Relaxed crystal structures

Sr2Ca2P2O (I4/mmm), relaxed in r2SCAN:
{"group": "I4/mmm", "cell": {"a": 4.56, "c": 15.808}, "sites": [["Sr", "4e", 0, 0, 0.1716], ["Ca", "4c", 0, 0.5, 0], ["P", "4e", 0, 0, 0.369], ["O", "2a", 0, 0, 0]]}

Sr2Ca2As2O (I4/mmm), relaxed in r2SCAN:
{"group": "I4/mmm", "cell": {"a": 4.616, "c": 16.128}, "sites": [["Sr", "4e", 0, 0, 0.17], ["Ca", "4c", 0, 0.5, 0], ["As", "4e", 0, 0, 0.3683], ["O", "2a", 0, 0, 0]]}

La2Sc2Ga2O (I4/mmm), relaxed in r2SCAN:
{"group": "I4/mmm", "cell": {"a": 4.393, "c": 16.34}, "sites": [["La", "4e", 0, 0, 0.1671], ["Sc", "4c", 0, 0.5, 0], ["Ga", "4e", 0, 0, 0.3788], ["O", "2a", 0, 0, 0]]}

Cs2K2OI2 (I4/mmm), relaxed in r2SCAN:
{"group": "I4/mmm", "cell": {"a": 5.497, "c": 18.76}, "sites": [["Cs", "4e", 0, 0, 0.1474], ["K", "4c", 0, 0.5, 0], ["O", "2a", 0, 0, 0], ["I", "4e", 0, 0, 0.3685]]}

Sr2Ca2Sb2O (I4/mmm), relaxed in r2SCAN:
{"group": "I4/mmm", "cell": {"a": 4.786, "c": 16.958}, "sites": [["Sr", "4e", 0, 0, 0.1653], ["Ca", "4c", 0, 0.5, 0], ["Sb", "4e", 0, 0, 0.3666], ["O", "2a", 0, 0, 0]]}

Sr2Ca2Bi2O (I4/mmm), relaxed in r2SCAN:
{"group": "I4/mmm", "cell": {"a": 4.839, "c": 17.183}, "sites": [["Sr", "4e", 0, 0, 0.1638], ["Ca", "4c", 0, 0.5, 0], ["Bi", "4e", 0, 0, 0.3655], ["O", "2a", 0, 0, 0]]}
